Relaxed structures: In0.75Ga0.25As/In0.5625Al0.4375P on InP(001)

Each layer is strained to the substrate's lattice, and an alloy is one quasirandom cell.

A superlattice of the two layers (Al11As24Ga5In32P24), relaxed in r2SCAN:
96
Lattice="8.3226 0 0 0 8.3226 0 0 0 34.6713" pbc="T T T"
Ga 4.177 4.185 0.71
In 4.174 8.299 0.717
In 8.31 8.296 0.705
In 8.313 4.186 0.758
As 2.205 4.176 2.186
As 6.122 4.187 2.205
As 2.089 8.307 2.264
As 6.235 8.301 2.283
In 2.148 2.099 3.781
In 6.178 2.101 3.782
In 2.153 6.223 3.836
In 6.183 6.224 3.835
As 0 2.093 5.249
As 8.318 6.234 5.31
As 4.164 2.08 5.463
As 4.182 6.244 5.522
In 8.299 0.027 6.84
In 8.299 4.138 6.838
Ga 4.177 0.025 6.864
Ga 4.179 4.137 6.856
As 2.173 4.158 8.249
As 2.181 0.002 8.273
As 6.146 4.067 8.339
As 6.133 0.096 8.361
In 2.128 2.094 9.827
Ga 6.178 2.096 9.82
In 2.143 6.227 9.828
In 6.188 6.23 9.827
As 8.218 2.071 11.208
As 0.004 6.255 11.314
As 4.253 2.171 11.365
As 4.167 6.146 11.471
In 8.308 4.132 12.822
In 4.178 0.027 12.875
In 8.301 0.033 12.861
Ga 4.185 4.131 12.865
As 2.174 4.126 14.29
As 6.156 4.14 14.325
As 2.085 0.024 14.417
As 6.233 0.018 14.452
In 2.127 6.201 15.908
In 6.203 6.204 15.924
In 2.125 2.114 15.971
In 6.201 2.118 15.987
As 0 6.236 17.422
As 0.006 2.081 17.488
As 4.157 2.176 17.62
As 4.17 6.143 17.556
Al 4.175 4.184 19.034
In 8.307 4.184 19.007
In 8.306 8.295 19.032
In 4.176 8.298 19.058
P 2.175 4.262 20.342
P 6.147 4.164 20.413
P 2.073 8.225 20.5
P 6.247 8.321 20.568
Al 6.228 2.132 21.741
Al 2.095 6.19 21.735
Al 6.228 6.193 21.73
In 2.093 2.134 21.776
P 4.166 6.137 22.988
P 8.318 6.123 22.964
P 4.285 2.18 23.113
P 8.2 2.189 23.087
Al 4.198 4.196 24.39
Al 8.287 4.194 24.383
In 4.2 8.283 24.399
In 8.279 8.281 24.396
P 2.08 4.164 25.58
P 6.244 4.281 25.702
P 2.087 0.005 25.789
P 6.23 8.218 25.914
In 2.099 2.146 27.16
In 6.229 2.145 27.165
In 2.098 6.186 27.154
Al 6.231 6.191 27.158
P 4.279 6.116 28.544
P 8.212 6.225 28.472
P 0.003 2.087 28.596
P 4.164 2.199 28.667
In 4.2 8.282 29.949
Al 4.199 4.197 29.978
In 8.282 4.197 29.994
In 8.278 8.277 29.995
P 2.185 4.286 31.273
P 6.136 4.165 31.408
P 2.1 8.204 31.385
P 6.214 -0.001 31.519
In 2.116 2.119 32.651
Al 6.209 2.118 32.704
Al 2.115 6.206 32.676
Al 6.211 6.209 32.699
P 0.006 6.216 33.875
P 8.232 2.102 33.962
P 4.159 6.144 33.981
P 4.253 2.18 34.068
